Relaxed surfaces of AsCu3Te4 (Pmn21)

Miller indices refer to the conventional cell with roughly a = 8.4 Å, b = 7.3 Å, c = 6.9 Å. A slab's termination, or an adsorbate's site, needn't be the most stable one. Unless it was free, the lattice is the bulk crystal's, which may come from another functional.

A (010) slab with O added as an adsorbate (2 As, 6 Cu, 1 O and 8 Te atoms), relaxed in RPBE with the first 8 atoms held:
17
Lattice="7.104 0 0 0 8.6062 0 0 0 19.3363" pbc="T T F"
Te 6.2 2.051 5.88
Te 6.2 6.555 5.88
Cu 3.802 2.065 6.604
Cu 3.802 6.542 6.604
Te 2.664 4.303 6.915
As 7.025 4.303 7.132
Te 2.444 0 7.194
Cu 6.894 0 7.391
Cu 3.33 4.238 9.446
Te 5.962 4.201 9.643
As 3.479 0.011 9.725
Te 6.19 8.556 9.88
Cu 0.25 2.175 10.32
Cu 7.022 6.228 10.664
Te 2.65 2.245 11.005
Te 3.181 6.21 11.172
O 1.386 6.455 11.835

A (010) slab with O added as an adsorbate (2 As, 6 Cu, 1 O and 8 Te atoms), relaxed in RPBE with the first 8 atoms held:
17
Lattice="7.104 0 0 0 8.6062 0 0 0 19.3363" pbc="T T F"
Te 6.2 2.051 5.88
Te 6.2 6.555 5.88
Cu 3.802 2.065 6.604
Cu 3.802 6.542 6.604
Te 2.664 4.303 6.915
As 7.025 4.303 7.132
Te 2.444 0 7.194
Cu 6.894 0 7.391
Cu 3.418 4.586 9.376
Te 6 4.38 9.673
As 3.484 8.59 9.68
Te 6.212 8.561 9.906
Cu 0.017 2.228 10.326
Cu 0.307 6.373 10.327
Te 2.5 2.475 10.741
Te 2.699 6.445 11.043
O 2.929 2.462 12.541

A (010) slab (2 As, 6 Cu and 8 Te atoms), relaxed in RPBE with the first 8 atoms held:
16
Lattice="7.104 0 0 0 8.6062 0 0 0 19.3363" pbc="T T F"
Te 6.2 2.051 5.88
Te 6.2 6.555 5.88
Cu 3.802 2.065 6.604
Cu 3.802 6.542 6.604
Te 2.664 4.303 6.915
As 7.025 4.303 7.132
Te 2.444 0 7.194
Cu 6.894 0 7.391
Cu 3.345 4.297 9.44
Te 5.995 4.283 9.643
As 3.478 0.008 9.712
Te 6.227 8.583 9.917
Cu 0.255 2.219 10.237
Cu 0.265 6.336 10.238
Te 2.655 2.261 10.973
Te 2.665 6.34 10.952
